Relaxed structures from a DFT study of the reaction Si-O + H2O → Si-OH + H-O of one molecule with one Si-O bond in fluorosilicate glass (SiOF) with 7% F (modelled as Si36F8O68)

They can include metastable forms, forms that only their symmetry keeps from distorting, and reference structures, such as a clean host or a free molecule. Many lattices were held, and may come from another functional. Learned potentials proposed many of the starting structures, and made any amorphous part.

A cell of the film after the gas was taken out (8 F, 68 O and 36 Si atoms), relaxed in r2SCAN+rVV10:
112
Lattice="11.5914 -0.0916 -0.1831 -0.0939 12.4355 0.1593 -0.1826 0.161 11.8605" pbc="T T T"
O 5.066 0.045 -0.034
O 10.624 0.778 0.346
F 5.922 7.17 0.291
Si 0.861 7.524 0.265
O 2.074 8.604 0.256
Si 8.956 4.262 0.383
O 1.461 6.044 0.5
O 8.95 11.079 0.57
Si 10.469 11.602 0.602
Si 2.866 5.318 0.765
Si 7.47 10.51 0.751
O 7.835 3.277 0.996
O 7.54 8.965 1.229
Si 6.276 3.029 1.272
O 2.6 3.806 1.262
O 11.443 7.813 1.278
Si 5.565 0.083 1.511
O 9.554 5.157 1.582
Si 6.599 7.713 1.612
O 6.617 11.382 1.831
O 6.148 1.545 1.851
F 3.622 6.115 1.91
O 11.141 11.208 2.008
O 7.438 6.52 2.287
F 0.905 2.243 2.44
F 5.758 4.054 2.359
O 5.449 8.16 2.65
Si 2.17 3.167 2.674
O 4.231 12.282 2.68
Si 8.839 5.933 2.817
Si 11.265 7.709 2.885
O 3.384 2.269 3.222
O 9.801 7.143 3.245
Si 10.77 10.673 3.48
O 11.299 9.156 3.574
Si 3.724 0.772 3.713
O 1.775 4.341 3.684
O 0.82 6.829 3.672
O 9.178 10.872 3.757
O 8.635 4.973 4.103
O 2.36 0.109 4.216
Si 5.293 7.881 4.227
Si 1.008 5.471 4.529
F 5.329 6.332 4.539
O 3.893 8.467 4.749
O 11.166 4.812 4.791
O -0.07 11.577 4.834
O 6.849 11.753 4.777
O 4.809 0.815 4.913
O 6.535 8.584 4.989
Si 8.395 11.379 5.091
Si 9.666 4.444 5.246
O 9.529 2.842 5.34
Si 1.424 11.658 5.412
O 9.26 0.213 5.543
O 2.049 10.176 5.516
Si 5.556 12.026 5.713
O 1.904 5.791 5.832
O 4.603 10.73 5.843
Si 3.492 9.558 5.87
O 8.364 10.137 6.141
Si 9.646 1.567 6.32
Si 7.471 8.803 6.279
O 8.412 7.523 6.445
O 9.376 5.125 6.69
O 11.151 1.514 6.913
O 1.44 12.337 6.87
O 3.047 3.815 7.227
O 6.072 12.398 7.194
Si 2.252 5.217 7.289
O 3.414 8.854 7.312
O 8.577 1.756 7.5
Si 8.964 6.455 7.514
F 6.553 8.96 7.563
Si 0.767 0.805 7.812
O 4.419 1.655 7.918
F 0.886 4.946 8.066
O 3.092 6.336 8.094
Si 3.224 2.646 8.345
O 10.202 7.122 8.294
O 1.08 8.002 8.287
Si 5.526 0.58 8.377
Si 2.697 7.885 8.376
O 1.848 1.814 8.453
O 7.799 6.13 8.583
Si 8.087 2.041 8.989
Si 11.311 8.052 8.974
O 10.902 9.63 9.019
O 0.037 12.278 9.1
O 7.846 3.606 9.194
O 6.701 1.256 9.256
O 4.761 11.859 9.453
O 3.624 3.355 9.738
Si 7.345 5.052 9.684
O 5.734 5.042 9.815
O 3.166 8.303 9.858
O 9.208 1.543 10.032
Si 0.115 10.923 9.958
O 1.668 10.475 10.113
F 0.122 2.321 10.527
Si 4.555 4.308 10.645
O -0.072 7.679 10.698
Si 2.673 9.456 10.882
Si 5.004 11.385 10.975
Si 10.322 2.066 11.073
O 8.085 5.354 11.105
O 6.501 10.796 11.19
O 11.089 11.086 11.241
O 3.605 5.43 11.315
O 3.952 10.249 11.416
O 9.965 3.522 11.648
O 5.236 3.389 11.791
